Relaxed structures: amorphous SiO2/HfO2 with an oxide layer of 50% Ho and 50% In

Each slab has the added oxide between SiO2 below and HfO2 above. Learned potentials melted, quenched and relaxed it. DFT then relaxed only its middle, for up to 12 steps.

A slab (Hf24Ho4In4O108Si24), relaxed in r2SCAN:
164
Lattice="10.5 0 0 0 10.5 0 0 0 29" pbc="T T F"
O 7.506 3.908 5.064
O 10.264 2.8 5.342
O 5.923 6.235 5.254
Si 6.281 4.722 5.825
Si 8.931 3.667 5.85
O 4.933 3.802 5.897
O 3.517 6.931 5.883
O 5.306 8.948 5.896
O 1.143 0.468 5.972
O 2.437 2.69 5.978
Si 5.055 7.336 6.12
O 4.754 1.205 6.19
O 9.44 5.187 6.16
Si 0.943 2.064 6.257
O 1.452 8.335 6.378
Si 3.985 2.627 6.527
O 1.377 5.684 6.703
Si 2.263 7.018 6.886
Si 4.836 10.209 6.854
Si 1.723 9.815 6.957
O 8.547 2.899 7.233
O 6.855 5.044 7.315
O 3.308 9.922 7.282
Si 10.419 5.594 7.381
O 5.298 7.05 7.707
O 0.447 2.175 7.827
O 3.798 2.827 8.131
O 10.167 6.987 8.158
O 5.816 10.239 8.16
Si 6.586 6.3 8.299
Si 9.658 3 8.412
O 7.691 7.498 8.364
O 1.031 9.946 8.378
O 2.628 7.058 8.466
O 10.247 4.505 8.564
Si 9.073 7.448 9.276
Si 4.526 2.671 9.598
Si 5.883 0.158 9.704
O 9.445 8.965 9.678
O 7.307 0.892 9.848
O 6.095 3.146 9.822
O 6.169 5.795 9.771
Si 0.446 9.571 9.848
O 8.942 2.876 9.857
O 4.584 1.101 9.986
Si 2.542 7.341 10.024
Si 7.426 2.366 10.492
O 3.468 3.446 10.519
O 2.2 5.836 10.501
O 1.392 8.382 10.451
O 9.162 6.476 10.573
O 3.967 7.819 10.564
O 5.87 9.515 10.807
O 0.334 0.265 10.907
Ho 10.356 4.423 11.206
Si 3.064 4.749 11.377
Si 5.986 5.739 11.381
Si 5.031 8.42 11.612
O 4.481 5.347 11.863
O 6.194 7.299 11.929
O 7.586 2.417 12.037
O 7.173 5.039 12.136
O 0.13 2.428 12.316
O 1.827 4.41 12.303
Si 0.203 0.801 12.475
Ho 8.473 6.836 12.814
O 4.328 8.849 12.952
O 9.618 4.927 13.058
O 9.429 0.181 13.314
O 1.45 0.244 13.366
Ho 7.761 3.625 13.827
O 2.278 7.157 13.897
In 0.951 3.65 13.991
O 2.919 2.815 14.22
O 9.844 7.595 14.32
In 1.148 8.797 14.297
O 5.667 3.845 14.387
Si 4.37 8.836 14.591
O 7.658 6.172 14.709
O 5.705 9.678 14.913
Si 4.241 3.337 15.01
O 7.551 1.674 15.059
O 3.108 9.651 15.149
O 0.02 2.147 15.158
Hf 9.233 0.545 15.294
O 0.868 5.239 15.329
O 4.506 7.362 15.309
Ho 2.219 1.12 15.611
In 5.843 5.762 15.647
Hf 2.557 6.365 15.684
O 8.852 4.2 15.764
O 3.865 4.729 15.76
Hf 9.554 6.115 15.776
O 4.527 1.957 15.875
O 0.429 10.123 15.949
Hf 6.113 0.707 16.007
O 8.019 9.674 16.325
O 1.423 7.81 16.468
O 1.646 3.067 16.884
Hf 10.114 3.184 17
O 9.127 1.517 17.43
O 9.227 7.422 17.375
O 6.31 5.822 17.574
Si 8.456 8.839 17.643
O 2.425 0.214 17.755
O 10.269 5.153 17.769
O 2.726 5.901 17.827
Hf 1.064 9.241 17.774
O 5.987 0.401 17.888
O 9.652 9.68 18.401
Hf 1.941 4.215 18.542
O 7.318 8.406 18.706
O 0.246 2.775 19.041
O 3.283 2.98 19.165
O 1.059 7.856 19.244
O 4.894 8.157 19.346
Hf 9.662 1.091 19.438
Hf 9.964 6.403 19.353
Hf 6.194 6.482 19.36
Hf 2.742 1.192 19.541
Hf 6.089 9.89 19.504
In 3.058 7.078 19.573
O 8.093 5.8 19.921
O 0.935 0.242 19.968
O 7.891 0.279 20.048
O 0.993 5.323 20.039
O 4.535 5.566 20.024
O 4.342 0.203 20.069
O 2.719 1.513 21.673
O 6.22 1.517 21.673
O 9.72 1.512 21.675
O 2.718 6.76 21.657
O 6.216 6.764 21.657
O 9.722 6.761 21.661
O 2.719 4.231 21.858
O 6.221 4.236 21.86
O 9.723 4.231 21.856
O 2.718 9.486 21.865
O 6.22 9.489 21.868
O 9.718 9.485 21.864
Hf 0.971 5.348 22.139
Hf 4.469 5.347 22.139
Hf 7.973 5.347 22.137
Hf 0.969 0.1 22.156
Hf 4.469 0.1 22.155
Hf 7.97 0.101 22.158
Hf 2.718 8.006 23.247
Hf 6.218 8.007 23.247
Hf 9.719 8.009 23.248
Hf 2.72 2.763 23.256
Hf 6.221 2.765 23.255
Hf 9.722 2.765 23.255
O 0.973 1.466 23.632
O 4.471 1.465 23.631
O 7.97 1.468 23.632
O 0.972 6.711 23.616
O 4.468 6.71 23.614
O 7.968 6.713 23.61
O 0.97 3.91 23.674
O 4.469 3.908 23.672
O 7.973 3.91 23.67
O 0.967 9.153 23.678
O 4.467 9.151 23.676
O 7.97 9.153 23.68

A slab (Hf24Ho4In4O108Si24), relaxed in r2SCAN:
164
Lattice="10.5 0 0 0 10.5 0 0 0 29" pbc="T T F"
O 0.204 5.249 5.211
O 2.096 7.242 5.344
O 9.776 2.42 5.466
O 7.37 8.236 5.55
O 7.091 1.838 5.612
O 10 7.893 5.567
O 4.869 7.239 5.68
O 8.949 10.359 5.675
Si 0.604 6.722 5.832
Si 10.411 3.842 6.048
Si 8.625 1.405 6.098
Si 8.78 8.806 6.148
O 4.255 3.054 6.216
Si 3.409 7.758 6.189
O 3.461 9.398 6.214
Si 6.324 7.329 6.402
Si 5.748 2.313 6.499
O 1.421 3.504 6.631
O 7.015 5.874 6.591
O 5.224 0.851 7.02
O 9.135 4.276 6.961
Si 2.862 2.906 7.138
Si 3.783 0.12 7.245
O 2.651 1.291 7.207
O 6.499 3.457 7.371
Si 7.624 4.631 7.415
O 0.657 6.54 7.449
O 8.755 1.414 7.741
O 3.221 7.095 7.667
O 8.639 8.682 7.797
O 6.136 8.044 7.866
Si 1.826 6.92 8.491
O 3.176 3.6 8.596
O 3.758 9.966 8.706
Si 7.291 8.768 8.756
O 7.843 4.937 8.979
O 7.026 10.352 9.004
Si 8.129 1.099 9.182
O 1.66 8.319 9.285
O 0.839 2.987 9.523
O 1.776 5.643 9.517
Si 2.078 4.056 9.684
O 1.623 0.375 9.837
O 7.426 2.386 9.838
Si 2.59 9.577 9.785
O 9.533 0.868 10.003
Si 7.123 3.977 10.136
O 5.488 4.144 10.066
Si 0.528 1.504 10.181
O 7.368 8.146 10.254
O 2.891 3.926 11.089
O 3.264 9.109 11.178
Si 4.521 3.644 11.284
O 7.585 4.335 11.639
O 0.692 1.866 11.733
O 4.861 2.153 11.705
Si 7.013 8.277 11.848
O 5.759 9.328 12.149
O 4.767 4.694 12.504
O 6.554 6.903 12.478
Si 4.101 9.117 12.588
O 8.289 8.798 12.681
O 0.031 9.961 12.69
Si 10.491 1.052 12.912
Ho 5.673 1.113 13.28
O 9.043 1.665 13.275
Hf 6.686 5.124 13.279
O 3.915 10.447 13.429
O 3.831 7.74 13.456
Si 9.671 8.853 13.543
Ho 3.109 5.527 13.591
O 0.034 7.48 13.726
O 6.637 3.102 14.13
O 1.027 1.321 14.162
O 2.992 3.474 14.392
Hf 8.793 3.256 14.539
O 0.314 3.755 14.521
O 8.212 5.148 14.547
Si 1.582 2.785 14.787
O 5.136 5.54 14.899
O 9.442 9.425 15.045
O 5.11 1.542 15.484
O 2.525 6.216 15.642
In 0.785 7.494 15.618
In 5.03 3.612 15.742
Ho 4.49 7.482 15.705
O 5.332 9.431 15.838
Ho 0.101 0.426 16.095
O 8.791 2.122 16.133
O 1.645 9.287 16.155
O 1.708 2.149 16.26
Si 5.094 0.331 16.524
O 3.72 3.914 17.529
O 3.83 0.519 17.575
O 6.299 3.659 17.572
O 6.328 0.479 17.682
O 0.939 7.05 17.683
O 8.947 0.247 17.816
O 3.63 7.444 17.756
O 6.297 7.441 17.765
O 8.905 7.547 17.75
O 8.834 4.075 17.92
Hf 7.893 2.258 17.966
O 1.19 4.005 17.99
Hf 2.443 5.651 18.01
O 1.144 0.548 18.075
In 7.739 5.8 18.128
In 2.432 9.234 18.075
Hf 2.35 2.295 18.171
Hf 7.772 9.118 18.216
Hf 5.141 3.909 19.295
Hf 10.282 4.029 19.433
O 3.944 5.617 19.439
Hf 5.014 7.42 19.358
Hf 10.329 7.4 19.388
Hf 10.263 0.386 19.492
Hf 5.089 0.489 19.455
O 3.953 2.206 19.528
O 9.238 2.18 19.487
O 4.011 9.261 19.54
O 9.132 9.131 19.716
O 6.521 2.171 19.774
O 6.418 5.616 19.79
O 1.299 5.766 19.829
O 9.23 5.769 19.75
O 1.174 9.104 19.807
O 6.498 9.233 19.794
O 1.228 2.256 19.895
O 0.101 0.44 21.503
O 5.349 0.439 21.504
O 0.1 3.939 21.501
O 5.349 3.94 21.506
O 0.099 7.445 21.502
O 5.35 7.438 21.502
O 2.629 0.444 21.698
O 7.879 0.437 21.703
O 2.628 3.942 21.699
O 7.876 3.936 21.699
O 2.627 7.445 21.695
O 7.878 7.441 21.701
Hf 1.514 2.193 21.986
Hf 6.763 2.186 21.989
Hf 1.514 5.694 21.983
Hf 6.764 5.688 21.988
Hf 1.511 9.194 21.984
Hf 6.763 9.189 21.989
Hf 4.097 0.44 23.089
Hf 9.351 0.438 23.091
Hf 4.1 3.941 23.091
Hf 9.351 3.938 23.086
Hf 4.097 7.442 23.086
Hf 9.35 7.441 23.089
O 0.145 2.192 23.459
O 2.952 2.193 23.515
O 5.394 2.189 23.463
O 8.204 2.189 23.516
O 0.146 5.693 23.456
O 2.954 5.694 23.51
O 5.396 5.693 23.462
O 8.206 5.688 23.511
O 0.141 9.194 23.458
O 2.947 9.193 23.514
O 5.388 9.189 23.456
O 8.199 9.19 23.522

A slab (Hf24Ho4In4O108Si24), relaxed in r2SCAN:
164
Lattice="10.5 0 0 0 10.5 0 0 0 29" pbc="T T F"
O 7.592 0.254 5.235
O 5.003 0.852 5.225
O 8.409 8.034 5.24
O 2.281 0.068 5.511
O 10.147 10.115 5.461
O 7.334 5.437 5.612
O 4.732 4.597 5.675
O 6.743 2.852 5.78
Si 8.635 9.6 5.762
Si 6.46 1.243 5.895
O 2.041 4.934 5.948
Si 3.574 0.929 6.023
O 3.147 2.494 5.978
O 9.927 5.965 6.045
Si 8.407 6.592 6.07
Si 6.264 4.363 6.23
Si 3.355 4.049 6.363
Si 0.918 10.482 6.409
Si 0.693 5.272 6.816
O 0.814 1.424 7.132
O 8.428 9.501 7.371
O 3.861 0.274 7.499
O 6.341 0.931 7.487
O 0.218 3.897 7.481
O 7.872 6.981 7.562
O 0.94 9.397 7.613
O 5.873 8.886 7.678
O 6.105 4.55 7.862
O 3.555 4.084 7.989
O 1.153 6.205 8.044
Si 7.405 8.448 8.067
Si 5.293 10.36 8.14
Si 0.314 2.493 8.222
Si 1.015 7.926 8.515
O 9.287 2.164 8.615
Si 4.897 4.13 8.902
O 5.155 2.616 9.405
O 10.147 7.985 9.351
O 1.216 2.416 9.568
O 2.239 8.22 9.584
O 5.419 0.055 9.722
O 7.599 8.522 9.656
Si 8.892 1.478 10.065
O 4.882 5.107 10.133
O 9.293 10.41 10.178
Si 5.757 1.51 10.341
Si 9.079 8.778 10.295
O 7.348 1.623 10.623
Si 2.645 8.483 11.123
Si 0.84 2.316 11.164
O 9.691 2.309 11.209
O 3.597 9.776 11.379
O 3.429 7.159 11.7
O 1.205 0.89 11.822
O 5.017 1.56 11.804
O 9.104 8.186 11.756
O 1.506 3.518 11.954
O 7.699 4.779 11.995
Ho 5.699 5.602 11.963
O 1.463 8.668 12.227
O 6.272 7.562 12.425
Si 4.297 0.244 12.463
Si 2.914 6.522 13.103
O 5.619 10.056 13.106
O 1.365 6.083 13.213
In 10.235 7.423 13.214
O 3.83 5.204 13.339
Si 8.046 4.665 13.531
Si 6.372 8.643 13.545
Hf 1.288 10.351 13.482
O 3.315 0.604 13.673
Ho 7.397 1.115 13.7
In 1.888 3.995 13.843
O 8.64 3.166 13.992
O 7.698 9.397 14.05
O 6.538 4.733 14.23
O 8.989 5.846 14.192
O 10.25 9.347 14.158
O 3.21 7.531 14.363
O 1.026 1.689 14.624
O 5.748 8.053 14.936
O 5.964 1.979 15.001
O 3.439 3.174 15.051
O 0.463 4.312 15.346
O 8.67 0.919 15.473
Hf 9.88 2.536 15.471
Hf 5.182 4.052 15.501
Si 4.393 7.413 15.47
O 2.023 9.963 15.514
Hf 2.837 1.352 15.769
O 0.136 7.404 15.819
Ho 8.843 9.156 15.925
O 4.604 5.952 16.164
Hf 9.761 5.705 16.314
O 3.836 8.299 16.707
O 7.992 6.591 16.831
Hf 1.593 8.51 16.777
In 6.301 1.265 16.914
O 9.217 3.423 17.119
O 4.195 0.577 17.154
O 1.999 2.291 17.264
O 5.726 3.394 17.283
O 7.266 9.895 17.299
O 10.394 9.462 17.544
O 2.193 6.658 17.7
O 9.948 5.981 18.305
Hf 4.258 7.099 18.355
O 2.271 9.653 18.428
Si 3.762 10.33 18.577
O 5.865 5.975 18.794
Hf 7.892 6.274 18.802
O 4.946 9.216 18.921
O 6.277 1.334 19.04
In 9.616 2.907 19.107
Hf 2.201 2.713 19.193
Hf 7.027 9.922 19.274
O 0.603 1.409 19.417
Hf 1.209 6.272 19.425
Ho 5.843 3.48 19.487
O 0.832 4.173 19.454
Hf 0.219 9.886 19.473
O 8.03 8.07 19.619
O 8.768 0.463 19.731
O 3.479 1.007 19.695
O 3.636 4.098 19.708
O 8.112 4.306 19.698
O 3.148 7.417 19.867
O 0.352 7.95 19.885
O 1.905 2.613 21.417
O 7.154 2.617 21.428
O 1.902 6.117 21.421
O 7.149 6.119 21.434
O 1.9 9.608 21.417
O 7.148 9.612 21.43
O 4.434 2.612 21.618
O 9.681 2.615 21.622
O 4.432 6.113 21.615
O 9.678 6.114 21.622
O 4.429 9.61 21.623
O 9.677 9.61 21.626
Hf 3.32 0.861 21.9
Hf 8.569 0.862 21.912
Hf 3.318 4.362 21.9
Hf 8.566 4.363 21.915
Hf 3.315 7.861 21.903
Hf 8.562 7.862 21.916
Hf 0.658 2.61 23.005
Hf 5.903 2.611 23.012
Hf 0.653 6.111 23.008
Hf 5.898 6.112 23.015
Hf 0.657 9.608 23.007
Hf 5.902 9.61 23.015
O 1.951 0.859 23.371
O 4.756 0.863 23.434
O 7.198 0.864 23.383
O 10.011 0.862 23.434
O 1.952 4.358 23.374
O 4.755 4.364 23.431
O 7.198 4.359 23.389
O 10.01 4.364 23.436
O 1.952 7.864 23.381
O 4.755 7.858 23.434
O 7.198 7.866 23.395
O 10.009 7.859 23.439

A slab (Hf24Ho4In4O108Si24), relaxed in r2SCAN:
164
Lattice="10.5 0 0 0 10.5 0 0 0 29" pbc="T T F"
O 1.678 7.81 5.209
O 2.26 10.498 5.442
O 1.025 2.388 5.652
O 1.518 5.007 5.707
O 9.948 6.637 5.674
O 4.038 8.484 5.861
O 7.526 5.428 5.98
Si 1.042 6.544 5.991
Si 2.509 8.99 5.967
Si 2.102 1.363 6.317
O 3.497 2.172 6.307
O 5.216 6.1 6.342
O 5.747 3.474 6.382
Si 0.705 3.779 6.427
O 9.637 4.157 6.4
O 5.687 0.768 6.467
Si 9.001 5.64 6.529
Si 6.244 4.941 6.828
Si 4.978 2.168 6.922
Si 4.938 7.596 6.87
O 6.199 8.6 7.142
O 2.074 9.091 7.52
O 1.365 6.654 7.59
Si 6.011 10.142 7.608
O 1.629 1.094 7.866
O 0.963 3.523 8.029
O 8.922 6.267 8.021
O 4.189 7.248 8.238
O 7.383 0.137 8.276
O 9.574 1.588 8.325
O 6.573 4.87 8.435
Si 1.471 7.997 8.515
O 4.911 2.234 8.565
O 4.709 10.22 8.634
Si 0.591 2.062 8.669
O 10.448 8.305 8.942
Si 8.236 1.189 9.144
O 3.557 4.637 9.227
Si 9.338 7.19 9.28
O 7.489 2.581 9.433
Si 3.654 6.314 9.511
Si 4.215 3.164 9.721
Si 6.806 3.997 9.795
O 2.209 7.194 9.757
O 8.217 8.116 9.996
Si 4.064 0.215 10.138
O 1.005 1.923 10.21
O 3.559 1.82 10.405
O 10.066 6.264 10.368
O 8.55 0.315 10.477
O 5.453 3.687 10.613
O 2.869 9.738 10.555
O 7.682 4.835 10.879
O 4.327 6.64 10.915
O 9.568 3.111 11.111
O 1.313 4.483 11.113
Si 8.495 9.31 11.08
O 5.231 0.05 11.324
Si 0.677 3.003 11.353
Si 0.487 5.811 11.576
Si 8.632 4.111 11.949
In 3.109 8.066 11.855
O 7.231 9.111 12.127
O 9.652 9.196 12.188
O 9.752 5.173 12.595
O 1.374 6.687 12.563
Si 5.768 9.718 12.596
O 1.003 2.528 12.832
O 7.926 3.309 13.14
O 4.864 8.502 13.129
Ho 0.788 0.303 13.227
O 2.133 9.103 13.383
O 9.072 0.924 13.666
O 6.381 10.483 13.915
Hf 8.352 9.428 14.062
Si 8.557 2.321 14.288
In 0.49 4.52 14.267
O 10.275 9.243 14.585
O 4.995 5.278 14.784
O 7.607 7.672 14.791
Hf 1.332 7.841 14.759
O 2.381 4.179 14.874
O 9.799 3.09 15.048
O 10.388 6.371 15.096
O 3.061 6.815 15.105
Ho 5.387 7.52 15.19
O 1.33 0.873 15.254
Si 3.489 5.266 15.378
O 7.584 2.094 15.549
In 5.892 0.805 15.836
O 7.832 4.676 15.797
O 4.7 2.461 15.905
O 8.412 9.973 16.133
Hf 8.579 6.431 16.213
O 5.115 9.358 16.322
Ho 2.581 2.32 16.414
Hf 0.089 10.226 16.407
In 5.842 4.178 16.481
O 1.359 8.712 16.478
Hf 8.864 3.242 17.049
O 3.685 4.905 16.951
O 6.307 6.28 17.119
O 10.165 1.627 17.279
O 9.754 5.059 17.444
O 3.282 0.718 17.809
O 8.398 7.647 17.796
O 6.441 0.587 17.865
O 7.073 3.245 17.995
Hf 7.949 9.618 18.13
Hf 4.498 9.557 18.273
O 2.054 3.104 18.37
O 3.611 7.877 18.387
O 9.957 9.877 18.352
Ho 3.206 5.84 18.908
O 6.304 8.669 18.966
O 9.437 3.085 19.145
Hf 6.656 6.721 19.07
Hf 10.131 1.178 19.311
Hf 6.368 1.94 19.445
O 4.773 3.037 19.359
Hf 3.128 1.9 19.488
Hf 10.033 4.95 19.457
O 8.196 0.625 19.787
O 4.837 0.515 19.889
O 1.28 5.706 19.863
O 8.31 5.826 19.873
O 5.085 5.861 19.858
O 1.425 0.795 19.957
O 3.104 4.272 21.548
O 6.606 4.272 21.549
O 3.106 9.522 21.537
O 6.603 9.525 21.537
O 10.106 9.528 21.535
O 10.107 4.274 21.551
O 3.105 1.549 21.732
O 6.605 1.549 21.735
O 10.105 1.553 21.733
O 3.106 6.796 21.742
O 6.607 6.797 21.741
O 10.106 6.799 21.731
Hf 1.355 0.434 22.019
Hf 4.854 0.433 22.017
Hf 8.355 0.436 22.018
Hf 1.355 5.682 22.032
Hf 4.856 5.683 22.033
Hf 8.356 5.682 22.033
Hf 3.106 3.015 23.127
Hf 6.605 3.015 23.129
Hf 10.106 3.015 23.131
Hf 3.106 8.271 23.124
Hf 6.607 8.271 23.123
Hf 10.106 8.27 23.118
O 1.355 1.865 23.55
O 4.854 1.866 23.548
O 1.357 4.308 23.504
O 4.854 4.308 23.502
O 8.354 4.308 23.505
O 1.354 9.561 23.49
O 4.853 9.562 23.491
O 8.352 9.561 23.487
O 8.355 1.866 23.552
O 1.351 7.121 23.553
O 4.856 7.121 23.556
O 8.359 7.122 23.553

A slab (Hf24Ho4In4O108Si24), relaxed in r2SCAN:
164
Lattice="10.5 0 0 0 10.5 0 0 0 29" pbc="T T F"
O 0.426 2.668 5.11
O 3.056 2.138 5.232
O 5.72 2.302 5.175
O 8.345 2.953 5.262
O 6.562 4.777 5.74
Si 6.883 3.196 5.87
Si 4.426 1.811 6.023
Si 9.728 3.36 5.97
Si 1.737 2.535 6.065
O 10.031 4.957 6.095
O 4.343 6.039 6.065
O 3.531 8.483 6.143
O 1.696 6.511 6.244
O 4.562 0.267 6.399
Si 3.181 6.99 6.645
O 1.871 3.975 6.834
Si 5.746 5.693 6.789
Si 0.891 5.282 6.935
O 1.403 1.349 7.142
O 6.633 6.939 7.277
Si 4.098 9.515 7.266
O 4.299 2.592 7.446
O 6.863 2.815 7.465
O 9.836 2.84 7.525
O 9.449 0.381 7.999
Si 0.095 1.511 8.097
O 5.412 4.876 8.15
O 5.341 8.984 8.155
Si 5.512 3.273 8.265
O 3.284 7.019 8.279
O 7.892 8.933 8.327
O 2.936 9.624 8.417
O 0.522 5.616 8.474
Si 6.588 8.017 8.481
Si 8.396 10.264 9.006
Si 2.801 8.267 9.372
O 7.145 0.629 9.636
O 0.707 1.756 9.557
O 5.311 2.903 9.84
O 6.548 7.368 9.924
O 1.327 7.668 9.909
Si 0.852 6.096 9.952
O 9.076 10.172 10.543
O 3.826 8.114 10.601
O 1.795 10 10.577
Si 1.668 1.083 10.697
O 1.887 5.134 10.704
O 9.993 6.13 10.806
O 3.078 1.869 10.889
Si 7.715 0.466 11.171
Si 4.412 2.751 11.193
O 7.454 5.316 11.402
Si 6.808 6.842 11.41
O 3.937 4.16 11.82
O 7.887 1.897 11.925
Ho 0.253 9.252 11.901
O 0.703 1.157 12.022
Si 8.892 5.917 11.958
O 8.22 7.449 12.069
Si 2.622 5.051 12.17
Si 4.048 7.755 12.176
O 6.961 9.945 12.162
O 5.511 7.03 12.299
O 5.334 2.024 12.353
O 2.984 6.574 12.602
Si 6.762 2.1 13.119
O 3.99 9.046 13.082
O 1.605 4.421 13.28
O 9.459 5.293 13.277
O 9.255 9.864 13.424
In 0.801 2.462 13.524
O 1.395 9.254 13.641
Si 7.662 9.817 13.693
O 6.93 3.414 14.072
O 7.195 0.902 14.199
O 2.509 1.715 14.427
Hf 3.099 10.25 14.439
O 7.196 8.641 14.635
O 4.373 4.106 14.714
O 10.014 3.094 14.938
Hf 0.015 5.206 15.014
O 10.006 7.212 15.239
Si 5.835 3.874 15.278
In 0.12 9.209 15.291
O 4.768 10.485 15.43
In 3.041 3.161 15.914
Ho 7.848 7.077 15.931
Ho 8.281 2.026 15.976
O 9.281 0.083 16.102
O 6.388 5.184 16.09
O 2.021 9.887 16.085
O 5.888 2.531 16.229
O 1.701 4.844 16.187
O 9.07 5.125 16.354
Hf 5.262 0.64 17.19
O 3.391 1.683 17.414
O 8.012 8.387 17.642
O 7.33 0.673 17.713
O 7.757 3.22 17.899
O 0.414 8.903 17.852
O 0.325 0.91 18.023
O 3.82 4.18 17.961
O 4.043 9.731 17.993
O 0.409 3.522 18.084
Hf 9.147 10.135 18.115
Hf 2.096 10.4 18.084
In 5.867 4.952 18.188
Hf 9.173 4.666 18.33
Hf 1.899 5.008 18.279
O 5.606 6.958 18.479
O 0.077 6.04 18.756
O 2.412 6.783 18.941
O 7.755 5.832 19.045
O 5.413 1.38 19.232
Hf 3.824 2.605 19.446
Hf 7.324 7.754 19.447
Ho 4.08 8.12 19.39
Hf 7.31 2.116 19.52
Hf 0.616 7.807 19.486
Hf 0.334 2.192 19.587
O 9.023 1.025 19.7
O 2.243 1.332 19.67
O 5.731 3.764 19.943
O 9.213 8.767 19.911
O 2.092 9.185 19.906
O 2.166 3.897 19.994
O 9.201 3.579 20.067
O 5.932 9.048 20.054
O 0.46 2.56 21.648
O 3.962 2.56 21.644
O 7.47 2.558 21.648
O 0.46 7.812 21.637
O 3.961 7.812 21.638
O 7.465 7.807 21.639
O 0.458 5.086 21.839
O 3.96 5.085 21.841
O 7.463 5.085 21.84
O 0.46 10.339 21.831
O 3.964 10.338 21.833
O 7.463 10.335 21.829
Hf 2.208 3.971 22.13
Hf 5.711 3.973 22.131
Hf 9.21 3.967 22.134
Hf 2.21 9.224 22.117
Hf 5.712 9.222 22.121
Hf 9.211 9.218 22.117
Hf 0.46 1.303 23.227
Hf 3.963 1.307 23.226
Hf 7.464 1.3 23.227
Hf 0.459 6.559 23.223
Hf 3.958 6.561 23.224
Hf 7.461 6.557 23.226
O 2.211 0.157 23.646
O 5.715 0.157 23.649
O 9.209 0.152 23.647
O 2.212 2.598 23.601
O 5.71 2.599 23.601
O 9.211 2.595 23.609
O 2.207 7.852 23.59
O 5.707 7.853 23.596
O 9.211 7.85 23.595
O 2.208 5.41 23.654
O 5.71 5.413 23.653
O 9.208 5.408 23.657

A slab (Hf24Ho4In4O108Si24), relaxed in r2SCAN:
164
Lattice="10.5 0 0 0 10.5 0 0 0 29" pbc="T T F"
O 8.34 2.939 5.071
O 9.342 5.638 5.31
O 2.795 9.296 5.501
O 0.24 7.899 5.634
O 4.373 0.968 5.659
O 0.444 3.66 5.669
Si 9.357 4.074 5.756
O 2.63 5.498 5.775
O 7.881 7.636 6.031
O 5.598 9.187 6.081
O 5.832 3.13 6.199
Si 9.432 7.019 6.178
Si 4.148 9.952 6.206
O 2.979 3.093 6.275
Si 1.805 4.212 6.4
O 5.072 6.774 6.368
Si 1.552 8.604 6.373
Si 4.413 2.364 6.507
Si 7.42 2.819 6.479
Si 6.339 7.835 6.645
Si 3.541 6.37 6.823
O 8.438 3.956 7.155
O 2.469 7.542 7.238
O 0.802 9.751 7.237
O 7.462 1.465 7.412
O 9.897 6.681 7.718
O 3.784 10.035 7.798
O 1.189 4.68 7.857
O 4.423 2.023 8.095
O 3.766 5.393 8.098
O 6.7 7.83 8.223
Si 0.62 0.262 8.476
O 9.77 1.144 8.463
O 1.883 1.278 8.477
Si 3.447 0.871 8.66
Si 0.252 5.694 8.718
Si 8.202 1.289 8.867
O 7.531 10.34 9.303
Si 7.493 8.716 9.385
O 0.846 7.004 9.572
O 9.049 8.317 9.585
Si 3.958 5.146 9.697
O 0.775 9.764 9.753
O 9.92 4.873 9.904
O 7.933 2.369 9.981
O 4.365 3.624 10.049
Si 0.075 8.315 10.137
O 3.867 0.931 10.235
O 7.544 5.736 10.246
O 5.03 6.256 10.163
O 2.635 5.438 10.558
O 6.707 8.217 10.709
Si 6.376 6.624 10.935
Si 4.283 2.343 11.062
Si 8.796 5.135 11.084
Si 7.425 2.416 11.525
O 5.832 2.214 11.593
O 0.162 8.426 11.736
O 8.094 3.853 11.966
Si 2.671 5.693 12.179
O 3.285 2.397 12.273
O 9.1 6.052 12.365
O 8.017 1.28 12.49
O 6.343 6.41 12.528
O 3.016 7.263 12.511
Ho 2.097 9.287 12.646
O 4.027 4.947 12.754
O 1.384 4.953 12.787
O 1.406 0.721 13.309
Ho 9.066 8.007 13.287
In 1.719 3.007 13.414
O 6.838 8.982 13.401
In 5.039 7.684 13.677
Hf 7.183 0.249 13.969
O 3.924 9.385 14
Ho 7.496 5.105 14.182
Si 4.428 4.679 14.305
O 0.645 8.682 14.25
O 5.638 3.605 14.428
O 0.116 2.484 14.632
O 8.873 10.071 14.753
Hf 0.287 0.404 14.922
O 5.193 6.007 14.886
O 8.213 6.965 14.923
O 3.029 4.212 15.03
O 5.925 0.822 15.396
O 7.939 3.53 15.843
Si 1.318 8.385 15.75
O 2.314 7.164 15.877
O 1.962 9.92 15.942
In 4.201 10.151 15.941
O 0.048 5.093 15.968
In 6.058 2.75 16.356
Hf 10.002 3.286 16.478
Hf 1.965 5.197 16.541
O 5.846 8.633 16.487
Ho 8.093 8.307 16.6
O 10.377 1.135 16.685
O 10.49 8.295 16.685
O 4.403 2.289 17.418
O 1.391 3.404 17.426
O 3.326 4.866 17.928
O 8.657 6.815 18.04
Si 5.234 8.385 18.013
O 4.057 9.573 17.995
O 8.95 9.791 18.209
O 9.287 2.697 18.317
O 4.767 6.895 18.282
Hf 10.434 0.846 18.637
O 1.413 6.58 18.693
Hf 10.417 7.877 18.721
Hf 3.17 2.95 18.817
O 1.809 1.37 19.021
O 6.504 8.625 19.019
O 6.782 4.503 19.114
O 6.842 1.278 19.228
O 0.961 9.525 19.168
Hf 3.269 6.268 19.497
Hf 7.882 2.955 19.703
Hf 7.787 6.13 19.708
Hf 2.897 10.106 19.736
Hf 7.68 10.096 19.756
O 9.21 1.047 20.25
O 3.969 1.191 20.183
O 3.769 4.475 20.238
O 9.067 4.747 20.216
O 9.058 8.032 20.239
O 3.65 8.22 20.226
O 2.618 2.9 21.849
O 7.869 2.899 21.839
O 7.87 6.399 21.839
O 2.618 9.901 21.85
O 7.869 9.901 21.84
O 2.619 6.399 21.85
O 5.144 2.895 22.044
O 10.396 2.897 22.04
O 5.144 6.394 22.043
O 10.397 6.397 22.038
O 5.144 9.895 22.044
O 10.395 9.895 22.041
Hf 4.03 1.146 22.336
Hf 9.283 1.146 22.324
Hf 4.03 4.645 22.336
Hf 9.283 4.646 22.324
Hf 4.032 8.145 22.335
Hf 9.283 8.145 22.324
Hf 1.365 2.895 23.432
Hf 6.62 2.894 23.426
Hf 1.365 6.395 23.431
Hf 6.619 6.394 23.425
Hf 1.366 9.894 23.432
Hf 6.62 9.894 23.426
O 2.66 1.149 23.809
O 7.913 1.148 23.796
O 2.66 4.646 23.808
O 7.912 4.647 23.794
O 2.66 8.148 23.806
O 7.912 8.147 23.794
O 0.219 1.145 23.852
O 5.473 1.144 23.857
O 0.218 4.646 23.854
O 5.473 4.645 23.857
O 0.218 8.144 23.854
O 5.472 8.144 23.857
